Relaxed surfaces of LiAlGe6 (P-1)

Miller indices refer to the conventional cell with roughly a = 7.0 Å, b = 7.0 Å, c = 7.0 Å, alpha = 99.6°, beta = 99.6°, gamma = 99.6°. A slab's termination, or an adsorbate's site, needn't be the most stable one. Unless it was free, the lattice is the bulk crystal's, which may come from another functional.

A (1-10) slab (8 Al, 48 Ge and 8 Li atoms), relaxed in r2SCAN+rVV10 with the first 24 atoms held:
64
Lattice="9.966 0 0 -3.2971 12.4809 0 0 0 24.9521" pbc="T T F"
Ge 2.142 0.851 10.928
Ge 4.6 0.882 10.918
Ge 5.476 7.092 10.928
Ge 7.935 7.122 10.918
Al 2.107 4.903 11.619
Al 5.442 11.143 11.619
Ge 4.619 4.871 11.654
Ge -2.012 11.111 11.654
Ge 1.359 2.692 12.428
Ge 4.693 8.932 12.428
Li 6.253 2.675 12.475
Ge 8.833 2.683 12.524
Li -0.378 8.916 12.475
Ge 2.202 8.924 12.524
Li 0.453 0.441 13.209
Ge 7.839 0.433 13.161
Ge 1.207 6.673 13.161
Li 3.787 6.681 13.209
Ge 5.347 0.425 13.256
Ge -1.284 6.665 13.256
Ge 5.421 4.486 14.031
Ge -1.21 10.726 14.031
Al 7.933 4.454 14.066
Al 1.301 10.694 14.066
Li 6.269 12.226 7.189
Ge 4.421 0.349 7.304
Li 0.66 10.041 7.326
Li 7.033 3.939 7.628
Ge 4.543 2.952 7.732
Ge -2.038 9.909 7.8
Ge -1.127 12.242 7.985
Ge 1.91 7.791 8.257
Ge 8.405 1.731 8.38
Ge 2.315 3.651 8.472
Ge 5.596 10.054 8.619
Al 0.877 1.694 8.823
Al 4.203 8.06 9.083
Ge -1.305 5.469 9.226
Ge 1.202 5.648 9.295
Ge 4.477 12.043 9.341
Ge 2.04 11.662 9.362
Ge 5.401 3.126 10.082
Ge -1.201 9.365 10.085
Ge 7.981 3.283 10.228
Ge 1.374 9.359 10.15
Ge 4.559 2.301 14.728
Ge -2.184 8.474 14.677
Ge 2.09 2.198 14.826
Ge 5.34 8.417 14.788
Ge 2.204 6.028 15.448
Ge 5.407 12.432 15.467
Ge -2.005 12.426 15.636
Ge 4.714 6.152 15.8
Ge 9.001 3.425 16.049
Ge 2.481 10.023 16.385
Ge 1.384 3.896 16.497
Ge 4.918 10.173 16.481
Al 5.774 1.344 16.614
Ge 1.258 7.978 16.552
Al -0.927 9.129 16.666
Ge 1.1 11.821 17.209
Ge 8.134 1.562 17.348
Ge -1.207 11.345 17.813
Li 6.192 11.89 18.19

A (011) slab (6 Al, 36 Ge and 6 Li atoms), relaxed in r2SCAN+rVV10:
48
Lattice="7.0527 0 0 0.0081 10.8068 0 0 0 26.8915" pbc="T T F"
Ge 2.828 3.232 6.991
Li 3.445 7.746 7.168
Ge 1.949 5.628 7.403
Ge 0.988 1.913 7.794
Ge 5.195 9.312 8.248
Ge 6.893 5.514 8.455
Al 0.358 10.448 8.471
Ge 6.313 3.174 8.93
Ge 3.943 2.405 9.173
Ge 5.274 7.059 9.508
Al 2.87 6.168 9.748
Ge 4.135 10.805 9.986
Ge 1.812 9.989 10.44
Li 6.376 9.202 10.708
Ge 2.838 3.939 10.793
Ge 0.518 3.038 11.104
Ge 1.751 7.684 11.389
Li 2.885 1.545 11.68
Ge 6.441 6.925 11.767
Ge 0.497 0.731 12.026
Ge 5.186 0.043 12.345
Al 6.444 4.624 12.647
Ge 4.075 3.837 12.915
Ge 5.238 8.495 13.301
Ge 2.896 7.706 13.59
Ge 4.051 1.557 13.976
Al 1.682 0.77 14.245
Ge 2.94 5.351 14.546
Ge 0.576 4.664 14.866
Ge 1.693 9.276 15.125
Li 5.24 3.85 15.211
Ge 6.383 8.518 15.503
Ge 0.555 2.357 15.787
Ge 5.288 1.456 16.099
Li 1.758 6.999 16.184
Ge 6.322 6.212 16.451
Ge 3.999 5.396 16.906
Al 5.264 10.033 17.144
Ge 2.86 9.142 17.383
Ge 4.183 2.99 17.718
Ge 1.813 2.221 17.962
Al 0.724 5.753 18.42
Ge 1.241 10.687 18.437
Ge 2.939 6.889 18.644
Ge 0.085 3.481 19.097
Ge 6.185 10.574 19.488
Li 4.689 8.456 19.724
Ge 5.298 2.163 19.9

A (12-1) slab (8 Al, 48 Ge and 8 Li atoms), relaxed in r2SCAN+rVV10:
64
Lattice="9.103 0 0 1.8073 12.7897 0 0 0 24.2691" pbc="T T F"
Li 8.967 11.578 5.97
Ge 6.921 10.199 6.658
Ge 8.598 4.89 6.947
Ge 1.973 12.737 7.124
Ge 3.715 7.478 7.511
Ge 1.694 3.701 7.58
Al 8.988 9.079 7.678
Ge 7.144 0.959 7.899
Li 6.245 5.947 8.104
Al 5.758 8.756 8.318
Ge 7.182 12.09 8.334
Ge 1.694 1.38 8.423
Ge 1.723 10.568 8.432
Ge 7.336 3.327 8.603
Ge 3.495 5.211 8.573
Ge 9.071 6.767 8.642
Ge 3.653 9.502 9.708
Al 3.63 0.387 9.775
Ge 5.344 4.086 10.007
Ge 7.206 7.685 10.044
Ge 9.03 11.475 9.96
Ge 9.145 2.461 10.075
Li 2.652 3.256 10.101
Ge 1.748 6.064 10.194
Al 8.329 0.47 11.342
Li 1.869 10.504 11.317
Ge 4.592 11.352 11.281
Ge 4.516 2.168 11.377
Ge 8.158 9.583 11.375
Ge 6.19 5.922 11.473
Ge 2.753 7.887 11.454
Ge 0.812 4.239 11.593
Ge 6.413 1.244 12.677
Ge 6.28 10.386 12.815
Ge 2.843 12.351 12.796
Ge 2.709 3.316 12.892
Al 7.999 5.013 12.927
Ge 9.978 8.69 12.894
Ge 4.441 6.921 12.988
Li 7.164 7.769 12.952
Ge 7.284 12.209 14.075
Li 4.574 2.227 14.169
Ge 7.183 3.022 14.195
Ge 1.826 10.588 14.225
Ge 1.881 1.397 14.262
Ge 9.106 6.798 14.309
Al 3.595 5.096 14.494
Ge 5.38 8.772 14.561
Ge 9.064 11.506 15.627
Ge 3.73 0.273 15.696
Ge 8.992 2.156 15.666
Ge 5.531 4.104 15.846
Ge 7.309 7.705 15.837
Ge 1.851 6.183 15.935
Al 3.275 9.517 15.951
Li 2.788 12.326 16.166
Ge 9.184 4.525 16.37
Al 9.148 9.194 16.591
Ge 5.532 1.782 16.689
Ge 5.317 10.795 16.758
Ge 7.059 5.536 17.145
Ge 7.73 0.594 17.322
Ge 2.111 8.074 17.611
Li 9.169 6.695 18.299

A (101) slab (6 Al, 36 Ge and 6 Li atoms), relaxed in r2SCAN+rVV10 with the first 18 atoms held:
48
Lattice="7.0713 0 0 0.0071 10.8046 0 0 0 26.9558" pbc="T T F"
Ge 5.31 9.277 11.137
Ge 6.476 3.152 11.424
Ge 4.112 2.297 11.782
Ge 5.285 6.977 12.069
Li 6.479 0.81 12.374
Ge 2.946 6.203 12.475
Ge 4.046 10.795 12.705
Ge 1.676 10.018 12.969
Ge 2.982 3.862 13.352
Al 0.629 3.15 13.618
Al 1.705 7.717 13.982
Ge 6.423 7.005 14.248
Ge 0.658 0.849 14.631
Ge 5.359 0.072 14.895
Ge 6.46 4.664 15.125
Li 2.926 10.058 15.226
Ge 4.12 3.891 15.532
Ge 5.293 8.57 15.818
Ge 0.415 9.033 7.035
Li 0.727 5.863 7.298
Ge 6.699 0.702 7.569
Ge 5.699 7.804 8.026
Ge 5.329 5.347 8.242
Ge 2.87 4.717 8.382
Ge 4.505 0.819 8.51
Ge 4.011 9.311 9.012
Al 1.615 8.444 9.196
Al 2.896 2.437 9.497
Ge 0.493 1.564 9.79
Ge 1.866 6.181 10.204
Ge 6.573 5.47 10.459
Li 4.097 4.703 10.704
Ge 0.616 10.07 10.753
Ge 2.951 7.66 16.127
Ge 4.147 1.608 16.541
Li 5.36 6.191 16.716
Ge 1.776 0.777 16.932
Ge 2.849 5.375 17.18
Ge 0.463 4.65 17.445
Ge 1.933 9.205 17.782
Al 0.056 2.242 17.986
Al 6.584 8.505 17.977
Ge 4.861 1.771 18.96
Ge 4.154 6.473 19.049
Ge 5.076 10.136 19.019
Ge 6.542 6.214 19.143
Ge 3.297 8.747 19.891
Li 0.883 8.044 20.392

A (10-1) slab (4 Al, 24 Ge and 4 Li atoms), relaxed in r2SCAN+rVV10:
32
Lattice="7.0713 0 0 -2.372 8.7885 0 0 0 24.9378" pbc="T T F"
Li 5.399 1.532 7.516
Ge 1.275 8.282 7.619
Ge -1.167 8.526 8.104
Ge 4.319 3.895 8.22
Ge 0.804 6.069 8.369
Ge -1.618 6.061 8.76
Al 2.05 4.057 9.234
Ge 0.567 1.939 9.266
Al 4.084 0.22 10.077
Ge 5.259 2.468 10.073
Ge 1.788 0.451 11.012
Ge -1.722 7.032 11.03
Li 0.576 2.9 11.645
Ge 1.847 5.161 11.582
Ge 2.951 7.414 11.571
Ge 5.184 3.303 12.427
Ge -0.492 5.448 12.51
Li 4.116 5.851 13.293
Ge 1.741 1.336 13.367
Ge 2.845 3.589 13.356
Ge 6.414 1.718 13.907
Ge 2.904 8.299 13.925
Ge -0.567 6.282 14.865
Al 0.608 8.53 14.861
Al 2.643 4.693 15.704
Ge 4.125 6.812 15.672
Ge 6.31 2.689 16.178
Ge 3.888 2.681 16.569
Ge 0.373 4.855 16.718
Ge 5.859 0.224 16.834
Ge 3.417 0.468 17.319
Li -0.707 7.218 17.422

A (110) slab (12 Al, 72 Ge and 12 Li atoms), relaxed in r2SCAN+rVV10 with the first 34 atoms held:
96
Lattice="10.7966 0 0 0.0199 14.1508 0 0 0 27.2448" pbc="T T F"
Ge 5.307 0.589 11.425
Ge 5.317 7.664 11.425
Ge 10.002 6.513 11.767
Ge 10.012 13.589 11.767
Ge 9.27 1.801 12.055
Ge 9.279 8.877 12.055
Ge 2.998 0.557 12.405
Ge 3.008 7.632 12.405
Ge 2.364 3.011 12.586
Ge 2.374 10.087 12.586
Ge 6.889 1.767 12.936
Ge 6.899 8.842 12.936
Ge 6.166 4.13 13.225
Ge 6.176 11.206 13.225
Ge 0.055 2.98 13.566
Ge 0.065 10.055 13.566
Ge 10.005 5.328 13.921
Ge 10.014 12.403 13.921
Al 3.902 4.147 14.22
Al 3.912 11.222 14.22
Li 8.442 2.969 14.528
Li 8.452 10.044 14.528
Ge 3.095 6.451 14.599
Ge 3.105 13.526 14.599
Ge 7.663 5.382 14.788
Ge 7.673 12.457 14.788
Li 2.306 1.788 14.858
Li 2.316 8.864 14.858
Al 6.846 0.611 15.167
Al 6.856 7.686 15.167
Ge 0.753 6.505 15.466
Ge 0.763 13.58 15.466
Ge 10.693 1.778 15.82
Ge 10.703 8.853 15.82
Ge 5.393 12.46 7.307
Ge 5.256 5.38 7.368
Ge 7.574 1.883 7.909
Ge 7.754 13.551 7.884
Ge 7.715 8.872 8.012
Ge 10.04 12.582 7.962
Ge 3.909 0.112 8.157
Ge 3.96 7.275 8.178
Ge 1.366 0.384 8.337
Ge 7.385 6.469 8.286
Ge 1.491 7.498 8.274
Ge 5.53 8.952 9.119
Ge 5.446 1.85 9.157
Ge 0.724 2.595 9.195
Ge 0.856 9.701 9.182
Ge 4.62 4.187 9.522
Ge 4.701 11.319 9.475
Al 9.103 2.86 9.708
Al 9.26 9.922 9.757
Li 3.074 1.781 10.109
Ge 8.498 5.243 10.136
Li 3.167 8.887 10.119
Ge 8.576 12.29 10.186
Li 7.677 0.592 10.35
Ge 2.245 4.216 10.353
Ge 2.321 11.321 10.365
Li 7.73 7.718 10.536
Al 1.449 6.563 10.694
Al 1.473 13.614 10.765
Ge 6.144 5.314 11.103
Ge 6.205 12.4 11.09
Ge 4.549 0.635 16.123
Ge 4.621 7.642 16.242
Ge 3.806 2.967 16.467
Ge 3.855 10.079 16.469
Ge 8.425 1.711 16.78
Ge 8.376 8.822 16.824
Ge 7.689 4.118 16.97
Ge 7.603 11.244 17.026
Ge 1.399 3.043 17.403
Ge 1.481 10.059 17.409
Ge 0.764 5.429 17.687
Ge 0.875 12.473 17.714
Ge 5.285 11.372 18.044
Ge 5.507 3.702 18.086
Al 9.153 5.816 18.105
Al 9.244 12.764 18.097
Ge 4.525 6.083 18.385
Ge 4.557 13.841 18.389
Al 2.84 8.545 18.884
Al 0.583 1.225 18.966
Ge 8.743 0.817 19.077
Ge 6.027 7.806 19.224
Ge 8.53 7.937 19.2
Li 3.13 3.716 19.396
Li 7.909 3.232 19.462
Ge 2.28 6.217 19.529
Ge 2.262 13.596 19.526
Li 7.384 10.199 19.597
Ge 6.018 1.338 19.757
Ge 4.801 9.748 20.017
Li 2.488 11.126 20.069

A (1-11) slab (6 Al, 36 Ge and 6 Li atoms), relaxed in r2SCAN+rVV10 with the first 16 atoms held:
48
Lattice="9.1061 0 0 2.7192 8.7148 0 0 0 26.2752" pbc="T T F"
Ge 3.535 8.333 11.261
Ge 5.384 1.174 11.379
Ge 9.975 5.458 11.849
Al 5.404 6.85 12.054
Li 9.95 8.338 12.137
Li 2.689 1.041 12.321
Al 7.235 2.528 12.404
Ge 2.664 3.921 12.609
Ge 7.255 8.205 13.079
Ge 9.104 1.046 13.198
Ge 4.433 5.254 13.675
Ge 9.017 6.637 13.862
Ge 1.806 2.331 14.334
Ge 6.265 3.694 14.355
Ge 10.879 8.103 14.827
Ge 3.638 0.772 15.015
Li 2.198 2.879 6.93
Ge 4.864 2.495 6.957
Ge 9.405 4.962 6.959
Li 6.814 4.472 7.175
Ge 3.699 0.554 8.096
Al 6.905 1.758 8.212
Ge 7.518 6.97 8.236
Al 2.245 5.397 8.423
Ge 9.034 3.09 8.697
Ge 4.456 4.231 8.857
Ge 1.731 1.33 9.526
Ge 9.022 8.475 9.498
Ge 6.293 5.651 9.994
Ge 10.902 7.034 10.17
Ge 3.566 2.734 10.601
Ge 8.132 4.16 10.773
Ge 8.093 4.952 15.485
Ge 3.561 6.588 15.641
Ge 5.359 2.151 16.048
Al 10.057 3.555 16.339
Li 5.369 4.976 16.446
Li 9.872 6.397 16.525
Ge 7.098 0.568 16.769
Al 5.42 7.914 16.782
Ge 2.858 4.871 17.454
Ge 7.346 6.276 17.593
Ge 8.736 2.073 17.818
Ge 4.579 3.067 18.274
Ge 1.09 0.158 18.53
Ge 6.941 3.923 18.48
Ge 2.242 7.007 18.563
Ge 9.014 7.85 18.694

A (1-11) slab (6 Al, 36 Ge and 6 Li atoms), relaxed in r2SCAN+rVV10 with the first 16 atoms held:
48
Lattice="9.1061 0 0 2.7192 8.7148 0 0 0 26.2752" pbc="T T F"
Ge 3.535 8.333 11.261
Ge 5.384 1.174 11.379
Ge 9.975 5.458 11.849
Al 5.404 6.85 12.054
Li 9.95 8.338 12.137
Li 2.689 1.041 12.321
Al 7.235 2.528 12.404
Ge 2.664 3.921 12.609
Ge 7.255 8.205 13.079
Ge 9.104 1.046 13.198
Ge 4.433 5.254 13.675
Ge 9.017 6.637 13.862
Ge 1.806 2.331 14.334
Ge 6.265 3.694 14.355
Ge 10.879 8.103 14.827
Ge 3.638 0.772 15.015
Li 2.2 2.887 6.917
Ge 4.864 2.5 6.962
Ge 9.404 4.965 6.953
Li 6.813 4.481 7.177
Ge 3.698 0.562 8.103
Al 6.908 1.761 8.21
Ge 7.518 6.976 8.229
Al 2.244 5.399 8.417
Ge 9.036 3.098 8.697
Ge 4.456 4.239 8.859
Ge 1.722 1.338 9.527
Ge 9.026 8.477 9.496
Ge 6.298 5.654 9.992
Ge 10.902 7.033 10.17
Ge 3.566 2.735 10.599
Ge 8.131 4.163 10.775
Ge 8.094 4.952 15.485
Ge 3.566 6.591 15.64
Ge 5.359 2.152 16.044
Al 10.061 3.556 16.339
Li 5.374 4.983 16.436
Li 9.89 6.389 16.523
Ge 7.096 0.579 16.761
Al 5.402 7.929 16.796
Ge 2.867 4.865 17.459
Ge 7.351 6.283 17.597
Ge 8.758 2.053 17.813
Ge 4.592 3.067 18.269
Ge 6.961 3.909 18.444
Ge 2.292 7.024 18.544
Ge 1.147 0.182 18.638
Ge 9.052 7.839 18.672

A (11-1) slab (6 Al, 36 Ge and 6 Li atoms), relaxed in r2SCAN+rVV10:
48
Lattice="9.103 0 0 -2.7266 8.7125 0 0 0 26.5021" pbc="T T F"
Li -0.298 8.184 7.343
Ge 4.701 2.945 7.37
Ge 1.117 5.808 7.795
Ge 2.227 3.596 7.911
Ge 4.585 0.608 8.256
Al 6.165 8.001 8.455
Ge 0.748 1.69 8.61
Ge -1.461 5.932 8.588
Ge 6.232 3.849 9.2
Ge 3.761 7.96 9.225
Ge 2.663 0.843 9.91
Ge 2.656 5.759 9.91
Al 8.16 2.523 10.314
Ge -0.914 7.354 10.683
Ge 4.501 4.373 10.936
Li 1.849 8.22 10.926
Ge 7.276 0.431 11.301
Li 7.156 5.085 11.301
Ge 0.886 5.944 11.733
Al 3.654 2.195 11.778
Ge 6.311 7.753 12.309
Ge -0.011 3.723 12.416
Ge 5.423 0.81 12.889
Ge 5.307 5.603 13.024
Ge 1.883 2.466 13.478
Ge 1.767 7.26 13.614
Ge 7.201 4.347 14.086
Ge 0.879 0.316 14.194
Al 3.536 5.874 14.725
Ge 6.304 2.125 14.769
Li 0.034 2.984 15.201
Ge -0.087 7.638 15.201
Ge 2.689 3.696 15.566
Li 2.614 8.562 15.576
Ge 8.104 0.716 15.819
Al -0.97 5.546 16.188
Ge 4.534 2.31 16.592
Ge 4.527 7.226 16.593
Ge 3.429 0.109 17.278
Ge 0.958 4.221 17.302
Ge -0.452 2.138 17.914
Ge 6.442 6.379 17.892
Al 1.025 0.069 18.047
Ge 2.605 7.461 18.246
Ge 4.963 4.474 18.591
Ge 6.073 2.261 18.707
Ge 2.489 5.124 19.132
Li 4.762 8.597 19.159

A (001) slab (4 Al, 24 Ge and 4 Li atoms), relaxed in r2SCAN+rVV10 with the first 11 atoms held:
32
Lattice="7.0527 0 0 -1.1927 6.97 0 0 0 27.4751" pbc="T T F"
Ge 6.469 2.889 11.735
Ge 5.23 5.05 11.909
Ge 2.888 4.674 12.641
Ge 1.649 6.836 12.815
Ge -0.679 6.4 13.615
Al 6.46 1.629 13.86
Ge 4.076 1.191 14.529
Ge 2.918 3.398 14.816
Li 1.675 5.661 15.077
Ge 0.569 3.07 15.558
Ge -0.705 5.25 15.822
Li 4.014 0.172 7.474
Ge 5.244 2.522 7.642
Ge 4.256 4.888 7.775
Al 0.689 2.141 7.91
Ge 1.896 4.39 8.603
Ge 0.44 6.766 8.891
Li -0.639 4.138 9.432
Ge 5.158 6.316 9.729
Ge 5.239 1.558 9.984
Al 2.857 1.111 10.647
Ge 1.722 3.356 10.906
Li 5.251 2.587 16.439
Ge 4 4.882 16.558
Ge 4.086 0.146 16.875
Al 0.494 6.749 17.495
Ge 0.547 1.978 17.815
Ge 5.362 1.264 18.768
Ge 4.091 3.734 18.857
Ge -0.068 5.158 19.311
Ge 1.588 3.393 19.535
Ge 4.826 5.771 20.278

A (011) slab (12 Al, 72 Ge and 12 Li atoms), relaxed in r2SCAN+rVV10:
96
Lattice="10.8068 0 0 -0.0106 14.1054 0 0 0 27.605" pbc="T T F"
Li 3.762 5.968 6.913
Ge 7.709 1.808 7.316
Li 3.469 13.781 7.511
Ge 0.895 0.345 7.601
Ge 2.255 7.865 7.745
Ge 9.272 0.011 7.93
Ge 5.28 1.591 8.121
Ge 4.625 4.023 8.327
Ge 4.585 11.435 8.396
Al 0.814 9.723 8.505
Al 0.756 2.621 8.557
Ge 9.154 9.869 8.646
Ge 4.181 9.052 8.761
Ge 9.165 3.128 8.903
Ge 8.546 12.216 9.302
Li 6.714 9.793 9.388
Ge 2.474 4.11 9.571
Ge 2.351 11.29 9.632
Ge 8.331 5.295 9.7
Li 6.753 2.899 9.784
Ge 1.706 6.486 9.789
Ge 1.544 13.62 9.926
Ge 5.943 5.368 10.038
Ge 6.208 12.37 10.126
Ge 5.495 0.605 10.449
Ge 5.282 7.694 10.61
Al 10.206 6.561 10.715
Ge 9.234 8.883 10.938
Al 10.083 13.483 10.861
Ge 9.248 1.785 11.058
Ge 3.185 0.648 11.391
Ge 2.996 7.614 11.578
Ge 2.387 2.977 11.773
Ge 2.293 10.006 11.782
Ge 6.953 1.778 12.132
Ge 6.945 8.85 12.084
Al 6.199 4.19 12.339
Al 6.224 11.228 12.36
Ge 10.725 9.995 12.629
Ge 0.016 2.911 12.654
Ge 10.09 5.282 12.921
Ge 9.979 12.321 13.081
Li 9.232 7.685 13.242
Ge 3.903 4.219 13.337
Ge 3.91 11.234 13.26
Li 9.234 0.623 13.375
Ge 3.086 13.583 13.574
Ge 3.008 6.516 13.749
Ge 7.783 5.323 13.856
Ge 7.694 12.362 14.031
Li 1.557 11.216 14.23
Ge 6.881 0.605 14.345
Ge 6.888 7.62 14.268
Li 1.558 4.155 14.363
Ge 0.801 13.624 14.524
Ge 0.701 6.558 14.684
Ge 0.065 1.845 14.976
Ge 10.775 8.929 14.951
Al 4.567 0.611 15.245
Al 4.592 7.649 15.266
Ge 3.845 2.989 15.521
Ge 3.838 10.062 15.473
Ge 8.497 1.834 15.823
Ge 8.404 8.863 15.832
Ge 7.795 4.226 16.027
Ge 7.606 11.192 16.214
Ge 1.543 10.055 16.547
Ge 1.557 2.957 16.667
Al 0.697 12.462 16.744
Al 0.585 5.279 16.89
Ge 5.509 4.145 16.995
Ge 5.296 11.235 17.156
Ge 4.572 13.575 17.479
Ge 4.848 6.472 17.567
Ge 9.236 12.325 17.679
Ge 9.084 5.354 17.816
Li 4.037 8.941 17.821
Ge 2.46 6.544 17.905
Ge 8.44 0.55 17.973
Ge 8.316 7.729 18.034
Li 4.077 2.047 18.217
Ge 2.234 13.729 18.303
Ge 1.626 8.712 18.702
Ge 6.61 2.788 18.844
Ge 1.636 1.971 18.959
Al 10.035 9.219 19.048
Al 9.977 2.116 19.1
Ge 6.206 0.405 19.209
Ge 6.166 7.817 19.278
Ge 5.511 10.249 19.484
Ge 1.519 11.829 19.675
Ge 8.536 3.974 19.86
Ge 9.896 11.494 20.004
Li 7.311 12.164 20.094
Ge 3.081 10.032 20.289
Li 7.028 5.872 20.692

A (011) slab (12 Al, 72 Ge and 12 Li atoms), relaxed in r2SCAN+rVV10:
96
Lattice="10.8068 0 0 -0.0106 14.1054 0 0 0 27.605" pbc="T T F"
Li 3.746 5.959 6.875
Li 3.428 13.684 7.481
Ge 0.901 0.364 7.552
Ge 2.244 7.829 7.742
Ge 7.643 1.581 7.773
Ge 9.293 13.893 7.879
Ge 5.167 1.59 8.13
Ge 4.587 4.054 8.339
Ge 4.572 11.413 8.384
Al 0.821 9.683 8.513
Al 0.682 2.602 8.57
Ge 4.165 9.033 8.749
Ge 9.161 9.771 8.684
Ge 9.11 3.207 8.908
Ge 8.526 12.112 9.288
Li 6.708 9.743 9.39
Ge 2.422 4.082 9.564
Ge 2.334 11.281 9.628
Ge 8.287 5.373 9.673
Ge 1.678 6.468 9.795
Li 6.656 2.971 9.852
Ge 1.531 13.624 9.892
Ge 5.905 5.398 10.039
Ge 6.186 12.311 10.13
Ge 5.509 0.553 10.467
Ge 5.256 7.712 10.626
Al 10.187 6.545 10.74
Al 10.053 13.488 10.82
Ge 9.232 1.789 11.036
Ge 9.235 8.852 10.989
Ge 3.157 0.631 11.383
Ge 2.969 7.612 11.576
Ge 2.384 2.967 11.774
Ge 2.275 10.005 11.788
Ge 6.942 1.78 12.124
Ge 6.938 8.844 12.103
Al 6.192 4.203 12.348
Al 6.227 11.216 12.377
Ge 0.01 2.907 12.635
Ge 10.716 10.007 12.648
Ge 10.095 5.275 12.941
Ge 9.985 12.34 13.06
Ge 3.897 4.226 13.323
Li 9.241 7.671 13.272
Ge 3.905 11.226 13.258
Li 9.235 0.625 13.366
Ge 3.089 13.578 13.571
Ge 3.006 6.52 13.751
Ge 7.785 5.32 13.854
Ge 7.691 12.368 14.034
Li 1.556 11.215 14.239
Ge 6.885 0.614 14.347
Li 1.55 4.169 14.333
Ge 6.894 7.614 14.282
Ge 0.795 13.605 14.545
Ge 0.696 6.564 14.664
Ge 0.075 1.832 14.957
Ge 10.781 8.932 14.97
Al 4.563 0.624 15.228
Al 4.599 7.636 15.257
Ge 3.852 2.996 15.502
Ge 3.848 10.059 15.481
Ge 8.515 1.835 15.817
Ge 8.406 8.873 15.831
Ge 7.822 4.228 16.029
Ge 7.634 11.209 16.222
Ge 1.556 2.987 16.616
Ge 1.558 10.051 16.569
Al 0.727 12.457 16.785
Al 0.604 5.295 16.865
Ge 5.535 4.128 16.979
Ge 5.281 11.287 17.138
Ge 4.594 13.634 17.475
Ge 4.886 6.441 17.566
Ge 9.249 12.321 17.713
Ge 9.113 5.372 17.81
Li 4.134 8.869 17.753
Ge 2.503 6.467 17.932
Ge 8.456 0.558 17.977
Ge 8.368 7.758 18.041
Li 4.083 2.096 18.215
Ge 2.254 13.833 18.317
Ge 1.681 8.633 18.697
Ge 1.63 2.068 18.921
Ge 6.625 2.807 18.856
Al 10.109 9.237 19.035
Al 9.97 2.156 19.092
Ge 6.218 0.427 19.221
Ge 6.204 7.786 19.266
Ge 5.624 10.25 19.475
Ge 1.487 12.052 19.726
Ge 3.147 10.259 19.832
Ge 8.547 4.01 19.863
Ge 9.889 11.476 20.053
Li 7.352 12.261 20.124
Li 7.045 5.881 20.73

A (1-10) slab (8 Al, 48 Ge and 8 Li atoms), relaxed in r2SCAN+rVV10:
64
Lattice="9.1061 0 0 -3.6965 13.6595 0 0 0 25.0066" pbc="T T F"
Ge 4.489 12.932 7.012
Ge 0.122 1.36 7.733
Ge 5.786 10.795 7.687
Ge 7.817 3.49 7.765
Li 7.36 6.28 7.757
Ge 5.883 2.2 8.415
Ge 4.037 9.204 8.354
Ge 4.822 6.844 8.463
Ge 2.636 13.485 8.546
Al 3.011 5.208 8.98
Al 0.909 11.813 8.998
Ge -0.057 7.877 9.081
Ge 1.746 9.575 9.297
Ge 1.88 1.24 9.41
Ge 3.754 2.921 9.417
Li 5.298 12.949 9.523
Ge 0.808 5.757 10.033
Ge -1.156 12.531 10.111
Li 2.76 7.528 10.199
Li 4.507 0.641 10.286
Ge -0.937 3.998 10.256
Ge 6.196 10.692 10.264
Ge 5.51 7.002 10.901
Al -1.654 8.601 10.872
Ge 7.186 0.152 11.046
Al -0.017 1.86 11.06
Ge 6.34 4.831 11.665
Ge 2.697 9.886 11.726
Ge 4.607 3.087 11.802
Ge 4.443 11.599 11.793
Ge 1.844 5.982 12.351
Ge -0.165 12.81 12.452
Ge 3.755 7.702 12.555
Ge 5.442 0.872 12.656
Ge 2.679 3.766 13.205
Ge -0.853 8.914 13.214
Ge 0.946 2.022 13.342
Ge 0.893 10.627 13.281
Al 7.304 4.993 13.946
Ge 0.101 6.701 13.961
Al 5.244 11.912 14.134
Ge -1.92 13.511 14.105
Li 2.78 6.213 14.721
Ge -2.606 9.821 14.743
Ge 8.224 2.855 14.75
Li 0.83 12.985 14.808
Ge 4.746 7.982 14.895
Ge 6.479 1.096 14.973
Li -1.708 7.564 15.484
Ge 3.532 3.932 15.59
Ge 5.407 5.613 15.597
Ge 1.844 10.938 15.71
Ge 3.647 12.635 15.926
Al 4.276 1.645 16.026
Al 2.682 8.699 16.009
Ge 2.465 0.009 16.544
Ge 0.954 7.028 16.461
Ge 1.404 4.653 16.591
Ge -0.447 11.309 16.653
Li -0.074 0.573 17.249
Ge -0.53 3.363 17.242
Ge 7.165 5.493 17.273
Ge -2.196 9.718 17.319
Ge -0.899 7.58 17.995
